Relaxed structures: Im-3m Fe(110) on I-42d CuInTe2(110)

9 cells of Fe(110) on 1 of CuInTe2(110), with [1-11] along [1-11]; the film is strained by +2.5% and +2.4% in the plane and −2.7% along its normal. The learned potential PET-MAD placed the film on the substrate, for up to three pairs of terminations. DFT then relaxed up to 6 Å on each side of the interface, with the rest of the substrate held and the rest of the film rigid, and the same atoms of each slab alone.

The interface (Cu11Fe54In11Te22), relaxed in r2SCAN+rVV10:
98
Lattice="7.5997 0 0 -2.5272 7.1672 0 0 0 48" pbc="T T F"
Te 2.294 6.181 6.936
Te -0.016 2.795 7.046
In 7.072 0.182 7.87
Cu 2.158 3.858 7.856
Cu 1.48 7.069 9.2
Te 3.759 2.514 9.264
In -1.269 3.646 9.395
Te -1.065 6.421 9.565
Te 2.629 6.36 11.415
In 2.54 3.551 11.57
Cu -2.525 7.165 11.552
Te -0.084 2.565 11.719
Te -1.348 6.149 13.613
In 3.8 0 13.764
Cu -1.264 3.584 13.764
Te 3.889 2.81 13.914
Te 0.089 2.81 15.808
In 0 0 15.959
Cu 2.536 3.584 15.959
Te 2.452 6.149 16.109
Te 3.715 2.565 18.004
Cu 3.8 0 18.154
In -1.264 3.584 18.154
Te -1.174 6.394 18.304
Te 2.625 6.394 20.199
Cu 0 0 20.349
In 2.536 3.584 20.349
Te -0.084 2.565 20.499
Te -1.348 6.149 22.394
In 3.8 0 22.544
Cu -1.264 3.584 22.544
Te 3.889 2.81 22.695
Te 0.144 2.755 24.556
Cu 2.523 3.668 24.659
In 5.089 7.114 24.769
Te 2.409 6.204 24.927
Te 3.881 2.683 26.605
Cu 3.571 0.166 26.809
In -0.954 3.326 27.12
Te -1.242 6.2 27.127
In 3.659 3.905 29.099
Te 2.191 6.747 29.094
Te 0.896 2.135 29.153
Cu 4.933 6.651 29.266
Fe 3.109 0.777 31.156
Fe 5.65 0.831 31.199
Fe -0.381 3.162 31.234
Fe 1.26 5.446 31.201
Fe -1.254 5.499 31.167
Fe 3.859 5.518 31.234
Fe 0.556 0.715 31.336
Fe 2.192 3.116 31.275
Fe 4.714 3.14 31.365
Fe 1.366 1.94 33.237
Fe 3.887 1.904 33.232
Fe 6.431 1.925 33.235
Fe 0.51 4.32 33.22
Fe 3.042 4.314 33.221
Fe 5.594 4.326 33.236
Fe -0.322 6.712 33.174
Fe 2.211 6.705 33.168
Fe 4.742 6.694 33.222
Fe 0.522 0.725 35.192
Fe 3.054 0.718 35.188
Fe 5.587 0.719 35.187
Fe -0.319 3.118 35.198
Fe 2.216 3.12 35.2
Fe 4.747 3.111 35.197
Fe -1.157 5.511 35.191
Fe 1.369 5.511 35.174
Fe 3.903 5.501 35.192
Fe 1.371 1.918 37.163
Fe 3.904 1.918 37.163
Fe 6.438 1.918 37.163
Fe 0.529 4.307 37.163
Fe 3.062 4.307 37.163
Fe 5.595 4.307 37.163
Fe -0.314 6.696 37.163
Fe 2.22 6.696 37.163
Fe 4.753 6.696 37.163
Fe 0.526 0.724 39.127
Fe 3.059 0.724 39.127
Fe 5.592 0.724 39.127
Fe -0.317 3.113 39.127
Fe 2.217 3.113 39.127
Fe 4.75 3.113 39.127
Fe -1.159 5.502 39.127
Fe 1.374 5.502 39.127
Fe 3.907 5.502 39.127
Fe 1.371 1.918 41.091
Fe 3.904 1.918 41.091
Fe 6.438 1.918 41.091
Fe 0.529 4.307 41.091
Fe 3.062 4.307 41.091
Fe 5.595 4.307 41.091
Fe -0.314 6.696 41.091
Fe 2.22 6.696 41.091
Fe 4.753 6.696 41.091

The strained slab of Im-3m Fe(110) alone (Fe54), relaxed in r2SCAN+rVV10:
54
Lattice="7.5997 0 0 -2.5272 7.1672 0 0 0 23.04" pbc="T T F"
Fe 0.567 0.701 6.623
Fe 3.1 0.701 6.623
Fe 5.634 0.701 6.623
Fe -0.275 3.09 6.623
Fe 2.258 3.09 6.623
Fe 4.791 3.09 6.623
Fe -1.117 5.479 6.623
Fe 1.416 5.479 6.623
Fe 3.949 5.479 6.623
Fe 1.413 1.895 8.561
Fe 3.946 1.895 8.561
Fe 6.479 1.895 8.561
Fe 0.57 4.284 8.561
Fe 3.103 4.284 8.561
Fe 5.637 4.284 8.561
Fe -0.272 6.673 8.561
Fe 2.261 6.673 8.561
Fe 4.794 6.673 8.561
Fe 0.567 0.701 10.533
Fe 3.1 0.701 10.533
Fe 5.634 0.701 10.533
Fe -0.275 3.09 10.533
Fe 2.258 3.09 10.533
Fe 4.791 3.09 10.533
Fe -1.118 5.479 10.533
Fe 1.416 5.479 10.533
Fe 3.949 5.479 10.533
Fe 1.413 1.895 12.502
Fe 3.946 1.895 12.502
Fe 6.479 1.895 12.502
Fe 0.57 4.284 12.502
Fe 3.103 4.284 12.502
Fe 5.637 4.284 12.502
Fe -0.272 6.673 12.502
Fe 2.261 6.673 12.502
Fe 4.794 6.673 12.502
Fe 0.567 0.701 14.466
Fe 3.1 0.701 14.466
Fe 5.634 0.701 14.466
Fe -0.275 3.09 14.466
Fe 2.258 3.09 14.466
Fe 4.791 3.09 14.466
Fe -1.118 5.479 14.466
Fe 1.416 5.479 14.466
Fe 3.949 5.479 14.466
Fe 1.413 1.895 16.43
Fe 3.946 1.895 16.43
Fe 6.479 1.895 16.43
Fe 0.57 4.284 16.43
Fe 3.103 4.284 16.43
Fe 5.637 4.284 16.43
Fe -0.272 6.673 16.43
Fe 2.261 6.673 16.43
Fe 4.794 6.673 16.43
